Relaxed crystal structures

K2HfBr6 (P21/c), relaxed in r2SCAN+rVV10:
{"group": "P2_1/c", "cell": {"a": 7.289, "b": 7.616, "c": 12.62, "beta": 124.66}, "sites": [["K", "4e", 0.2724, 0.0694, 0.7505], ["Hf", "2a", 0, 0, 0], ["Br", "4e", 0.1728, 0.0068, 0.2462], ["Br", "4e", 0.2257, 0.7138, 0.0335], ["Br", "4e", 0.3299, 0.1927, 0.0381]]}

K2HfBr6 (Fm-3m), relaxed in r2SCAN+rVV10:
{"group": "Fm-3m", "cell": {"a": 10.474}, "sites": [["K", "8c", 0.25, 0.25, 0.25], ["Hf", "4a", 0, 0, 0], ["Br", "24e", 0.2483, 0, 0]]}

K5Br4Cl (I4/m), relaxed in r2SCAN+rVV10:
{"group": "I4/m", "cell": {"a": 10.244, "c": 6.488}, "sites": [["K", "2a", 0, 0, 0], ["K", "8h", 0.2078, 0.403, 0], ["Br", "8h", 0.0975, 0.7001, 0], ["Cl", "2b", 0, 0, 0.5]]}

KErBr4 (P2/c), relaxed in r2SCAN+rVV10:
{"group": "P2/c", "cell": {"a": 7.313, "b": 7.68, "c": 7.405, "beta": 99.28}, "sites": [["K", "2e", 0, 0.217, 0.25], ["Er", "2f", 0.5, 0.6624, 0.25], ["Br", "4g", 0.2586, 0.095, 0.6118], ["Br", "4g", 0.2777, 0.4165, 0.0156]]}

K2BaBr6 (P-1), relaxed in r2SCAN+rVV10:
{"group": "P-1", "cell": {"a": 4.681, "b": 7.977, "c": 8.991, "alpha": 69, "beta": 82.82, "gamma": 76.11}, "sites": [["K", "2i", 0.23, 0.6152, 0.7102], ["Ba", "1a", 0, 0, 0], ["Br", "2i", 0.1631, 0.6634, 0.3223], ["Br", "2i", 0.3036, 0.1009, 0.5511], ["Br", "2i", 0.3601, 0.2557, 0.0701]]}

K5Br4Cl (R-3m), relaxed in r2SCAN+rVV10:
{"group": "R-3m", "cell": {"a": 4.58, "c": 56.115}, "sites": [["Cl", "3a", 0, 0, 0], ["K", "3b", 0, 0, 0.5], ["K", "6c", 0, 0, 0.0986], ["K", "6c", 0, 0, 0.3026], ["Br", "6c", 0, 0, 0.2007], ["Br", "6c", 0, 0, 0.398]]}
